Relaxed structures from a DFT study of these cases:
- Hf on Ga's site with added H near the interface of amorphous Al2O3 on amorphous InGa3Zn2O8
- Hf on Ga's site near the interface of amorphous Al2O3 on amorphous InGa3Zn2O8

They can include metastable forms and reference structures, such as a clean host or a free molecule. Learned potentials proposed many of the starting structures, and made any amorphous part.

A periodic cell (Al52Ga29HHfIn10O158Zn20, charge +2), relaxed in r2SCAN:
271
Lattice="11 0 0 0 11 0 0 0 25.3497" pbc="T T T"
Ga 8.361 3.871 0.232
O 7.858 9.368 0.25
O 0.293 9.902 0.297
In 2.522 3.89 0.434
Zn 7.515 0.315 0.673
Zn 3.624 0.654 0.673
O 5.614 7.191 0.781
Ga 9.591 9.08 0.924
Ga 5.543 5.22 0.966
Ga 3.438 7.328 1.026
O 5.803 3.177 1.217
O 8.948 5.428 1.171
O 3.686 5.454 1.189
In 10.975 6.174 1.228
O 1.515 7.709 1.212
O 8.97 2.79 1.634
O 3.01 2.273 1.672
Zn 10.914 2.88 1.681
O 3.309 10.087 1.739
O 0.395 1.001 1.761
Zn 1.461 9.663 1.902
O 6.264 0.331 2.17
O 8.997 10.529 2.157
O 0.782 4.465 2.332
O 9.859 7.772 2.322
Ga 6.011 2.068 2.624
O 5.995 5.466 2.819
Zn 8.308 6.379 2.766
O 3.923 7.804 2.829
Ga 10.328 0.361 3.114
O 7.259 7.955 3.157
Zn 8.624 3.649 3.269
Ga 5.619 7.24 3.334
Ga 2.793 1.979 3.442
In 7.294 9.981 3.422
Ga 3.864 9.848 3.461
O 0.381 9.8 3.604
O 4.619 2.516 3.873
Zn 4.723 4.55 3.888
O 0.953 6.715 3.915
O 7.229 2.402 3.993
Ga 10.694 8.049 3.953
O 2.858 0.319 4.144
Ga 1.258 4.813 4.082
O 9.979 1.752 4.297
O 8.705 5.197 4.314
Zn 2.781 7.14 4.38
O 5.437 9.8 4.412
O 1.736 2.935 4.567
O 3.1 5.203 4.74
O 8.496 10.623 5.03
O 2.999 8.9 5.116
Zn 1.605 10.299 5.125
Ga 8.294 1.481 5.236
O 5.212 7.197 5.208
Ga 5.463 2.446 5.562
O 5.86 4.255 5.631
O 9.978 7.934 5.62
Zn 10.717 2.858 5.762
O 0.494 4.664 5.825
Ga 4.723 8.843 5.948
In 7.783 4.938 6.195
O 6.658 1.242 6.283
Zn 4.755 5.822 6.427
O 8.774 2.843 6.506
In 2.407 3.829 6.546
Zn 10.67 6.259 6.575
In 9.021 9.441 6.682
O 0.513 10.236 6.663
O 4.023 2.401 6.753
O 4.614 10.364 7.056
O 6.987 9.05 7.294
O 0.892 2.384 7.363
O 1.273 7.016 7.404
Ga 6.41 10.789 7.412
O 9.099 5.737 7.522
Zn 1.42 0.543 7.714
O 6.246 5.902 7.719
Ga 0.788 8.7 7.728
O 3.594 5.068 7.809
O 4.204 7.959 7.942
O 8.628 0.148 8.086
Ga 4.385 1.78 8.436
In 7.931 2.166 8.426
O 10.063 8.856 8.469
Ga 3.752 9.71 8.596
Zn 2.732 6.667 8.697
O 3.054 0.613 8.838
O 6.035 1.008 8.822
In 6.146 7.676 8.822
Ga 5.347 4.697 8.949
O 1.955 9.396 8.934
Ga 0.212 2.644 9.087
O 7.034 3.882 9.142
Zn 8.728 5.031 9.264
O 9.533 3.142 9.544
O 0.146 0.788 9.61
O 4.363 3.159 9.659
O 1.409 3.89 9.671
Ga 9.498 10.858 9.762
Ga 9.544 7.892 9.932
O 5.224 9.615 9.953
O 7.753 7.54 10.067
O 4.978 5.998 10.237
Zn 1.806 10.89 10.328
O 10.005 6.182 10.368
O 1.972 6.906 10.546
O 8.171 0.941 10.614
Zn 6.279 0.335 10.716
Ga 2.832 3.206 10.651
H 4.634 9.399 10.716
O 9.897 9.467 11.005
In 0.726 5.31 11.194
O 2.24 1.618 11.408
O 2.989 9.721 11.371
In 9.029 2.603 11.676
Zn 7.981 6.475 11.738
O 2.853 4.541 11.936
Ga 2.217 8.156 11.88
O 5.116 1.065 12.061
O 10.968 3.402 12.129
O 8.292 4.63 12.087
Hf 4.632 5.826 12.174
Zn 3.49 0.188 12.544
O 6.196 6.962 12.526
Ga 0.868 1.578 12.71
Ga 9.96 9.148 12.875
O 10.081 1.098 12.964
O 5.165 3.949 13.039
O 3.514 7.349 12.975
O 8.612 7.898 13.026
O 0.687 8.313 13.025
Ga 5.877 2.246 13.219
O 0.537 5.649 13.29
O 7.654 2.529 13.431
O 1.77 0.078 13.477
Zn 3.278 3.598 13.608
Ga 6.872 8.337 13.601
O 6.634 10.126 13.66
Al 8.097 4.246 13.776
Al 0.216 4.055 13.909
O 1.496 2.752 14.001
Al 0.677 7.046 14.303
O 9.833 9.971 14.534
O 9.607 3.914 14.617
Ga 9.627 0.817 14.763
O 7.536 5.616 14.751
Al 3.739 7.543 14.836
O 4.232 5.758 14.95
O 5.483 1.563 14.968
O 3.404 9.368 15.011
Al 6.475 0.021 15.142
O 5.834 7.682 15.084
Al 2.006 10.503 15.107
O 2.099 6.843 15.261
O 10.362 7.253 15.428
O 3.288 3.473 15.582
Al 5.895 5.847 15.581
O 8.069 0.518 15.811
O 0.884 4.311 15.771
Al 8.746 6.552 15.818
O 10.674 1.903 15.945
Al 1.561 2.528 15.869
Al 2.605 5.199 15.851
O 2.389 0.967 16.021
O 8.316 8.298 16.081
Al 10.062 8.959 16.059
O 0.779 9.661 16.081
Al 4.824 2.772 16.164
Al 9.87 3.564 16.422
O 5.902 4.168 16.381
O 5.802 9.938 16.376
Al 4.148 9.456 16.649
Al 6.643 8.332 16.688
O 9.063 5.178 16.912
O 4.109 7.728 16.946
O 8.183 2.887 16.984
O 6.815 6.422 17.106
Al 7.392 4.441 17.345
Al 8.048 1.224 17.471
O 2.677 5.354 17.596
O 4.445 1.991 17.652
O 3.036 10.238 17.656
O 1.681 2.612 17.769
Al 1.299 9.659 17.797
Al 2.821 1.059 17.923
Al 2.99 7.031 18.142
O 10.293 9.136 18.08
O 10.448 3.494 18.192
O 1.52 7.989 18.25
O 6.636 0.628 18.318
O 9.477 0.813 18.436
Al 1.329 4.376 18.384
O 6.91 8.598 18.417
Al 0.043 1.823 18.527
O 1.036 0.251 18.573
O 0.231 5.755 18.58
Al 9.565 5.095 18.949
Al 7.346 6.891 18.895
O 9.098 6.91 19.025
Al 10.871 7.461 18.952
O 7.606 4.824 19.058
Al 5.261 1.598 19.219
Al 9.561 10.258 19.337
Al 6.479 10.101 19.399
O 3.529 0.981 19.665
O 4.837 9.385 19.678
O 3.584 6.824 19.767
O 6.081 2.956 20.126
O 2.009 4.27 20.082
O 6.078 6.489 20.071
O 0.585 1.93 20.239
O 8.07 10.07 20.219
Al 1.093 0.182 20.482
Al 6.257 4.747 20.526
O 5.849 0.505 20.623
O 2.213 9.773 20.581
O 9.88 4.743 20.667
O 0.28 7.53 20.675
Al 5.018 7.864 20.658
Al 3.887 10.509 20.678
Al 3.056 5.533 20.831
O 10.549 10.351 20.762
Al 1.411 3.055 21.257
O 4.484 4.642 21.399
Al 6.682 1.865 21.488
Al 0.137 5.86 21.541
Al 1.83 8.178 21.54
O 6.355 8.603 21.642
O 1.894 6.274 21.924
O 3.689 8.203 21.898
Al 7.72 9.586 21.901
O 8.363 2.368 21.975
O 7.29 4.909 22.034
Al 8.981 4.243 22.154
O 1.116 0.431 22.273
O 2.79 2.475 22.261
O 0.493 3.997 22.393
O 4.026 10.952 22.48
Al 10.732 10.196 22.594
Al 4.232 3.427 22.673
O 9.209 9.068 22.723
O 5.724 2.49 22.849
O 9.87 6.048 22.772
O 7.219 0.109 22.865
Al 2.591 0.844 23.049
O 0.926 8.852 23.043
Al 8.552 1.376 23.464
Al 6.665 5.773 23.462
O 5.091 6.399 23.478
Al 4.29 7.916 23.504
Al 5.485 10.801 23.524
Al 9.326 7.485 23.557
O 10.052 0.486 23.881
O 9.334 3.779 23.954
Al 0.099 3.975 24.076
O 7.663 7.117 24.07
O 5.456 9.149 24.171
O 4.115 3.499 24.438
O 2.177 0.557 24.702
O 2.964 8.015 24.663
Al 5.771 2.61 24.769
O 6.696 4.577 24.839
Al 1.142 8.394 24.788
O 5.204 0.868 24.903
O 7.603 1.934 24.869
O 0.987 5.172 24.999
O 10.351 7.709 24.994
O 0.572 2.604 25.092
Al 6.644 8.191 25.09
Al 0.469 0.756 25.234

A periodic cell (Al52Ga29HHfIn10O158Zn20, charge +2), relaxed in r2SCAN:
271
Lattice="11 0 0 0 11 0 0 0 25.3497" pbc="T T T"
Ga 8.36 3.878 0.23
O 7.852 9.373 0.244
O 0.286 9.903 0.295
In 2.517 3.888 0.429
Zn 7.499 0.317 0.69
Zn 3.615 0.67 0.681
O 5.621 7.179 0.77
Ga 9.581 9.089 0.923
Ga 5.54 5.209 0.967
Ga 3.434 7.319 1.008
O 5.791 3.176 1.214
O 8.941 5.438 1.168
O 3.683 5.451 1.175
In 10.969 6.182 1.234
O 1.512 7.712 1.206
O 8.965 2.801 1.632
O 2.996 2.282 1.685
Zn 10.909 2.884 1.676
O 0.379 1.005 1.754
O 3.292 10.109 1.751
Zn 1.45 9.665 1.902
O 6.252 0.346 2.196
O 8.98 10.539 2.158
O 0.766 4.47 2.336
O 9.851 7.785 2.32
Ga 6.001 2.088 2.637
O 5.996 5.466 2.816
Zn 8.302 6.388 2.765
O 3.924 7.805 2.792
Ga 10.308 0.382 3.112
O 7.256 7.97 3.137
Zn 8.627 3.669 3.268
Ga 5.617 7.25 3.304
In 7.287 9.99 3.445
Ga 2.784 2.002 3.46
Ga 3.863 9.874 3.463
O 0.362 9.819 3.601
O 4.609 2.552 3.885
Zn 4.726 4.591 3.92
O 0.919 6.725 3.905
O 7.223 2.44 3.993
Ga 10.668 8.068 3.96
Ga 1.23 4.823 4.086
O 2.863 0.345 4.167
O 9.972 1.782 4.292
O 8.703 5.215 4.319
Zn 2.768 7.133 4.308
O 5.428 9.784 4.421
O 1.714 2.948 4.586
O 3.074 5.213 4.729
O 2.974 8.889 5.048
O 8.506 10.647 5.036
Zn 1.594 10.281 5.098
Ga 8.286 1.504 5.228
O 5.196 7.184 5.17
Ga 5.444 2.479 5.575
O 9.977 7.995 5.637
O 5.854 4.283 5.674
Zn 10.691 2.898 5.776
O 0.484 4.704 5.84
Ga 4.659 8.805 5.939
In 7.789 4.955 6.211
O 6.634 1.248 6.25
O 8.758 2.856 6.506
In 2.401 3.884 6.542
Zn 4.779 5.88 6.47
Zn 10.682 6.326 6.591
In 9.014 9.489 6.724
O 0.641 10.28 6.727
O 3.994 2.415 6.764
O 4.52 10.381 6.988
O 6.984 9.111 7.311
Ga 6.297 10.798 7.344
O 0.881 2.425 7.373
O 1.272 7.078 7.442
Zn 1.618 0.666 7.545
O 9.117 5.755 7.521
O 3.602 5.085 7.819
O 6.255 5.99 7.767
O 4.184 7.96 7.832
Ga 0.84 8.769 7.822
O 8.756 0.195 8.098
In 7.931 2.139 8.434
Ga 4.41 1.836 8.457
O 10.091 8.873 8.489
Ga 3.8 9.7 8.59
Zn 2.736 6.676 8.695
O 3.071 0.657 8.83
O 6.034 1.006 8.784
In 6.112 7.775 8.891
Ga 5.37 4.745 8.953
Ga 0.204 2.619 9.11
O 7.036 3.89 9.077
O 2.027 9.375 9.079
Zn 8.732 5.027 9.248
O 9.523 3.141 9.552
O 4.387 3.197 9.684
O 1.41 3.871 9.688
O 0.137 0.837 9.773
Ga 9.511 10.875 9.805
Ga 9.549 7.894 9.934
O 5.173 9.563 9.901
O 7.764 7.55 10.084
O 4.956 6.015 10.254
Zn 1.841 10.963 10.28
O 10.001 6.178 10.374
O 8.122 0.907 10.622
O 1.962 6.897 10.553
Zn 6.221 0.155 10.655
Ga 2.847 3.219 10.661
H 3.946 9.495 10.963
O 9.914 9.457 11.024
In 0.711 5.287 11.192
O 2.291 1.611 11.43
O 3.091 9.697 11.476
In 9.017 2.567 11.668
Zn 8.009 6.456 11.731
Ga 2.216 8.085 11.917
O 5.149 1.027 12.042
O 2.85 4.54 11.956
O 10.966 3.374 12.133
O 8.29 4.603 12.083
Hf 4.655 5.8 12.188
O 6.224 6.917 12.546
Zn 3.516 0.283 12.627
Ga 0.858 1.569 12.687
Ga 9.96 9.139 12.883
O 10.081 1.068 12.962
O 5.171 3.908 13.027
O 3.536 7.326 12.987
O 8.634 7.869 13.043
O 0.712 8.309 13.044
Ga 5.905 2.211 13.194
O 0.525 5.639 13.287
O 7.673 2.507 13.446
O 1.779 0.052 13.454
Zn 3.289 3.571 13.607
Ga 6.887 8.308 13.604
O 6.654 10.096 13.667
Al 8.109 4.228 13.774
Al 0.225 4.038 13.911
O 1.499 2.723 13.994
Al 0.68 7.025 14.316
O 9.842 9.956 14.542
O 9.616 3.902 14.621
Ga 9.625 0.802 14.763
O 7.546 5.594 14.755
O 4.244 5.732 14.949
Al 3.756 7.523 14.852
O 5.486 1.534 14.951
O 3.409 9.351 15.009
O 5.838 7.66 15.088
Al 2.005 10.478 15.097
Al 6.482 10.997 15.141
O 2.111 6.818 15.257
O 10.37 7.235 15.441
O 3.297 3.447 15.577
Al 5.905 5.823 15.582
O 8.072 0.499 15.814
O 0.9 4.294 15.757
Al 2.617 5.173 15.848
Al 8.753 6.532 15.82
O 10.676 1.888 15.943
Al 1.565 2.508 15.863
O 2.388 0.943 16.008
O 8.32 8.277 16.082
Al 10.064 8.942 16.068
O 0.785 9.639 16.079
Al 4.835 2.745 16.153
Al 9.867 3.543 16.423
O 5.909 4.143 16.379
O 5.806 9.918 16.377
Al 4.15 9.443 16.648
Al 6.646 8.312 16.689
O 9.066 5.159 16.916
O 4.104 7.712 16.937
O 8.186 2.869 16.987
O 6.815 6.4 17.11
Al 7.394 4.422 17.349
Al 8.049 1.205 17.473
O 4.45 1.966 17.642
O 2.681 5.334 17.592
O 3.039 10.223 17.655
O 1.686 2.594 17.761
Al 1.304 9.644 17.797
Al 2.825 1.043 17.92
Al 2.989 7.013 18.138
O 10.293 9.122 18.077
O 10.456 3.478 18.189
O 1.52 7.973 18.247
O 6.639 0.61 18.319
O 9.481 0.798 18.435
Al 1.332 4.359 18.383
O 6.912 8.578 18.418
Al 0.047 1.806 18.523
O 1.038 0.237 18.569
O 0.234 5.739 18.578
Al 9.568 5.079 18.949
Al 7.348 6.872 18.898
O 9.1 6.894 19.023
Al 10.873 7.445 18.951
O 7.609 4.807 19.061
Al 5.262 1.581 19.216
Al 9.563 10.244 19.337
Al 6.479 10.082 19.401
O 3.53 0.968 19.661
O 4.833 9.37 19.67
O 3.586 6.808 19.762
O 6.081 2.938 20.125
O 2.01 4.256 20.08
O 6.077 6.472 20.07
O 0.588 1.918 20.235
O 8.072 10.061 20.218
Al 1.096 0.171 20.481
Al 6.254 4.729 20.527
O 5.843 0.487 20.622
O 2.214 9.762 20.579
O 9.88 4.729 20.668
O 0.28 7.518 20.673
Al 5.016 7.849 20.652
Al 3.891 10.497 20.678
Al 3.057 5.521 20.829
O 10.552 10.34 20.759
Al 1.41 3.044 21.257
O 4.483 4.626 21.396
Al 6.679 1.845 21.49
Al 0.139 5.848 21.542
Al 1.828 8.169 21.538
O 6.356 8.595 21.629
O 1.897 6.266 21.921
O 3.689 8.196 21.891
Al 7.718 9.579 21.899
O 8.359 2.358 21.976
O 7.287 4.899 22.033
Al 8.975 4.23 22.151
O 1.115 0.422 22.271
O 2.789 2.463 22.257
O 0.497 3.992 22.393
O 4.024 10.943 22.481
Al 10.73 10.19 22.593
Al 4.23 3.413 22.671
O 9.207 9.063 22.721
O 5.721 2.475 22.848
O 9.872 6.042 22.773
O 7.213 0.104 22.861
Al 2.589 0.835 23.05
O 0.923 8.846 23.04
Al 8.548 1.369 23.468
Al 6.662 5.768 23.459
O 5.088 6.392 23.465
Al 4.29 7.91 23.497
Al 5.481 10.797 23.53
Al 9.326 7.479 23.555
O 10.05 0.484 23.877
O 9.331 3.774 23.951
Al 0.096 3.979 24.075
O 7.662 7.113 24.062
O 5.457 9.141 24.164
O 4.111 3.488 24.434
O 2.173 0.557 24.703
O 2.961 8.013 24.653
Al 5.769 2.604 24.77
O 6.693 4.57 24.834
Al 1.136 8.393 24.786
O 5.201 0.861 24.911
O 7.598 1.927 24.872
O 0.979 5.175 25.003
O 10.346 7.71 24.994
O 0.572 2.607 25.088
Al 6.647 8.187 25.086
Al 0.463 0.758 25.232

A periodic cell (Al52Ga29HHfIn10O158Zn20), relaxed in r2SCAN:
271
Lattice="11 0 0 0 11 0 0 0 25.3497" pbc="T T T"
Ga 8.36 3.884 0.237
O 7.875 9.364 0.224
O 0.281 9.9 0.282
In 2.506 3.897 0.438
Zn 7.59 0.321 0.701
Zn 3.607 0.666 0.675
O 5.638 7.186 0.776
Ga 9.591 9.069 0.93
Ga 5.537 5.215 0.959
Ga 3.412 7.333 1.003
O 3.683 5.467 1.147
O 5.793 3.164 1.214
O 8.949 5.443 1.151
In 10.973 6.176 1.228
O 1.501 7.719 1.188
O 8.971 2.791 1.615
O 2.994 2.28 1.666
Zn 10.916 2.857 1.7
O 3.299 10.089 1.714
O 0.368 0.977 1.767
Zn 1.449 9.705 1.896
O 6.281 0.306 2.143
O 8.997 10.533 2.133
O 0.797 4.455 2.3
O 9.87 7.766 2.324
Ga 6.028 2.038 2.609
O 6.008 5.465 2.796
Zn 8.308 6.347 2.784
O 3.921 7.813 2.766
O 7.277 7.957 3.121
Ga 10.299 0.352 3.16
Zn 8.68 3.574 3.314
Ga 5.623 7.257 3.259
Ga 2.815 1.98 3.442
Ga 3.855 9.835 3.44
In 7.301 9.98 3.449
O 0.389 9.806 3.596
O 4.646 2.471 3.862
Zn 4.811 4.501 3.914
O 0.998 6.713 3.865
Ga 10.735 8.043 3.944
O 7.259 2.342 3.964
Ga 1.288 4.809 4.048
O 2.846 0.311 4.107
O 9.986 1.828 4.266
O 8.715 5.163 4.306
Zn 2.845 7.12 4.357
O 5.434 9.791 4.372
O 1.74 2.927 4.545
O 3.134 5.171 4.663
O 8.681 10.618 4.928
O 5.144 7.216 5.101
O 2.998 8.901 5.054
Zn 1.623 10.291 5.127
Ga 8.301 1.44 5.25
Ga 5.5 2.341 5.566
O 5.903 4.162 5.624
O 10.05 7.953 5.617
Zn 10.714 2.902 5.802
O 0.538 4.689 5.789
Ga 4.718 8.866 5.956
O 6.673 1.078 6.211
In 7.819 4.931 6.219
Zn 4.817 5.842 6.334
O 8.797 2.796 6.499
In 2.456 3.844 6.487
Zn 10.758 6.296 6.582
O 4.009 2.372 6.695
In 9.046 9.453 6.674
O 0.589 10.276 6.7
O 4.553 10.416 7.016
O 7.011 9.044 7.096
O 0.949 2.466 7.4
O 1.346 7.034 7.441
O 9.224 5.68 7.487
O 6.36 5.97 7.518
Ga 6.337 10.72 7.579
Zn 1.523 0.619 7.667
O 3.67 5.074 7.703
O 4.248 7.985 7.799
Ga 0.865 8.73 7.766
O 8.661 0.113 8.113
Ga 4.386 1.845 8.408
In 8.022 2.175 8.448
O 10.111 8.798 8.434
Zn 2.875 6.704 8.641
O 6.088 1.219 8.742
In 6.204 7.726 8.736
Ga 3.862 9.705 8.675
O 3.085 0.664 8.849
Ga 5.456 4.699 8.768
O 7.144 3.962 8.964
O 2.05 9.371 8.977
Ga 0.329 2.733 9.156
Zn 8.785 5.119 9.256
O 5.636 9.783 9.444
O 9.623 3.21 9.536
O 0.169 0.856 9.61
O 4.434 3.244 9.595
O 1.565 3.941 9.788
Ga 9.52 10.923 9.793
O 5.123 6.093 9.884
Ga 9.536 7.891 9.916
O 7.812 7.29 9.969
Zn 1.797 0.03 10.293
O 10.11 6.226 10.38
Zn 6.265 0.3 10.583
O 8.187 1.027 10.578
O 2.236 6.825 10.707
Ga 3.032 3.298 10.771
H 4.244 8.123 10.787
O 9.798 9.475 10.971
In 0.767 5.362 11.221
O 2.893 9.941 11.347
O 2.365 1.728 11.466
In 9.133 2.623 11.672
Hf 4.387 6.498 11.671
Zn 7.881 6.365 11.76
Ga 2.233 8.364 11.871
O 3.429 4.601 12.018
O 5.282 1.062 12.074
O 10.969 3.548 12.096
O 8.173 4.498 12.128
Zn 3.604 0.268 12.529
O 6.106 7.01 12.466
O 10.25 1.059 12.801
Ga 1.021 1.569 12.78
Ga 9.889 9.151 12.842
O 8.539 7.878 12.984
O 0.635 8.354 12.952
O 3.384 7.571 13.129
O 0.704 5.663 13.322
Ga 6.163 1.903 13.415
O 1.929 0.109 13.541
O 8.009 2.159 13.623
Ga 6.809 8.313 13.611
O 5.954 3.721 13.657
Zn 4.054 4.141 13.761
Al 7.812 4.126 13.823
O 6.608 10.102 13.806
Al 0.153 4.093 13.868
O 1.367 2.806 14.044
Al 0.754 7.112 14.263
O 9.726 10.051 14.446
Ga 9.439 0.964 14.583
O 9.523 4.075 14.595
O 7.494 5.647 14.783
Al 3.722 7.575 14.925
O 4.196 5.752 15.006
O 5.518 1.408 15.135
O 5.792 7.662 15.12
O 3.408 9.387 15.158
Al 2.032 10.525 15.166
O 10.364 7.322 15.303
Al 6.485 10.897 15.344
O 2.077 6.864 15.357
O 3.303 3.471 15.523
Al 5.875 5.833 15.621
Al 8.813 6.516 15.694
Al 1.497 2.54 15.823
O 8.085 0.417 15.926
O 10.555 1.943 15.872
O 0.83 4.323 15.872
Al 2.532 5.172 15.867
Al 9.99 9.024 15.945
O 2.332 0.995 16.08
O 8.304 8.236 16.084
O 0.711 9.697 16.058
Al 4.811 2.745 16.18
Al 9.849 3.608 16.382
O 5.848 4.169 16.475
O 5.787 9.844 16.549
Al 6.641 8.247 16.75
Al 4.117 9.424 16.795
O 9.042 5.232 16.928
O 8.149 2.921 16.96
O 4.082 7.691 17.01
O 6.72 6.405 17.192
Al 7.368 4.476 17.362
Al 8.047 1.261 17.488
O 2.652 5.326 17.616
O 4.386 1.997 17.681
O 2.957 10.246 17.706
O 1.62 2.614 17.784
Al 1.204 9.666 17.791
Al 2.759 1.077 17.938
O 10.268 9.158 18.12
O 10.398 3.513 18.199
Al 2.924 7.004 18.151
O 6.62 0.662 18.34
O 1.477 7.999 18.252
Al 1.277 4.373 18.362
O 9.444 0.865 18.498
O 6.94 8.575 18.477
O 0.974 0.26 18.596
Al 0.004 1.851 18.552
O 0.21 5.771 18.6
Al 7.335 6.868 18.942
Al 9.55 5.097 18.959
Al 10.833 7.478 18.969
O 7.598 4.818 19.089
O 9.081 6.903 19.099
Al 5.222 1.603 19.224
Al 6.468 10.104 19.39
Al 9.544 10.291 19.353
O 4.812 9.389 19.649
O 3.478 0.992 19.692
O 3.546 6.827 19.775
O 6.055 2.947 20.142
O 1.976 4.275 20.081
O 6.048 6.475 20.104
O 8.05 10.119 20.236
O 0.557 1.938 20.264
Al 1.076 0.188 20.488
Al 6.236 4.733 20.535
O 5.796 0.496 20.629
Al 4.992 7.866 20.639
O 2.196 9.775 20.6
O 9.875 4.727 20.678
O 0.271 7.53 20.69
Al 3.872 10.514 20.677
Al 3.032 5.527 20.83
O 10.53 10.358 20.782
Al 1.401 3.06 21.261
O 4.457 4.634 21.404
Al 6.658 1.846 21.491
Al 0.128 5.855 21.543
Al 1.817 8.179 21.54
O 6.331 8.62 21.621
O 1.884 6.274 21.935
O 3.681 8.207 21.893
Al 7.7 9.593 21.898
O 8.341 2.362 21.972
O 7.275 4.9 22.04
Al 8.964 4.235 22.152
O 1.099 0.433 22.283
O 2.777 2.472 22.268
O 0.494 3.999 22.405
O 4.006 10.942 22.489
Al 10.716 10.199 22.599
Al 4.217 3.423 22.679
O 9.188 9.07 22.721
O 9.857 6.046 22.772
O 7.194 0.117 22.858
O 5.71 2.489 22.852
O 0.91 8.854 23.043
Al 2.576 0.841 23.055
Al 8.534 1.379 23.463
Al 6.654 5.769 23.462
O 5.08 6.396 23.474
Al 4.29 7.917 23.494
Al 5.467 10.801 23.531
Al 9.316 7.486 23.552
O 10.03 0.488 23.884
O 9.32 3.769 23.948
Al 0.086 3.971 24.08
O 7.653 7.116 24.053
O 5.458 9.145 24.166
O 4.104 3.502 24.441
O 2.958 8.023 24.642
O 2.156 0.56 24.706
Al 5.758 2.601 24.774
O 6.691 4.574 24.838
Al 1.13 8.398 24.783
O 5.169 0.875 24.893
O 7.588 1.923 24.87
O 0.975 5.174 24.99
O 10.342 7.706 24.986
O 0.555 2.601 25.096
Al 6.652 8.194 25.088
Al 0.449 0.755 25.241
